Relaxed point defects in ReMo3Si8 (Pmn21)

Each is one defect in a periodic cell, named by the atoms that it adds and removes. Nearby atoms may have rearranged, and its site needn't be the most stable one. Unless it was free, the lattice is the bulk crystal's, which may come from another functional.

One interstitial H atom (HMo12Re4Si32), relaxed in r2SCAN with the lattice free:
49
Lattice="-6.6099 -0.0081 -6.1117 0 -8.3288 6.1007 0 -16.6414 24.4247" pbc="T T T"
Si -4.943 -1.061 -3.495
Si -6.595 -3.072 -2.68
Si -6.604 -5.217 0.368
Re -6.604 -7.645 1.503
Mo -1.637 -3.475 1.496
H -3.292 -4.262 1.568
Si -4.963 -5.91 2.204
Si -3.292 -6.59 3.826
Mo -6.593 -8.994 4.544
Mo -1.64 -4.828 4.532
Re -3.292 -8.999 4.552
Si -4.945 -10.749 5.246
Si -4.941 -7.25 5.663
Si -1.643 -7.25 5.663
Si -6.595 -10.033 6.881
Si -3.292 -10.029 6.881
Mo -4.947 -11.804 7.596
Mo -3.292 -7.64 7.607
Si -4.943 -9.372 8.719
Si -1.641 -9.372 8.719
Si -6.599 -11.393 9.532
Si -3.292 -11.393 9.58
Si -6.602 -14.913 9.942
Mo -4.945 -13.157 10.633
Si -1.627 -10.739 11.367
Si -3.292 -13.555 12.58
Si -6.59 -13.538 12.581
Re -6.591 -15.965 13.715
Mo -1.632 -11.793 13.697
Si -4.941 -14.211 14.408
Si -1.643 -14.211 14.408
Si -3.292 -14.927 16.03
Mo -1.643 -13.156 16.749
Mo -6.601 -17.315 16.756
Re -3.292 -17.324 16.767
Si -4.958 -19.068 17.468
Si -4.967 -15.602 17.872
Si -1.617 -15.602 17.872
Si -6.599 -18.354 19.093
Si -3.292 -18.375 19.102
Mo -4.952 -20.122 19.798
Mo -3.292 -15.957 19.816
Si -1.641 -17.703 20.93
Si -3.292 -19.743 21.739
Si -6.592 -23.234 22.154
Mo -4.941 -21.484 22.85
Si -1.639 -19.062 23.57
Si -3.292 -22.033 24.682
Si -1.622 -22.552 26.628
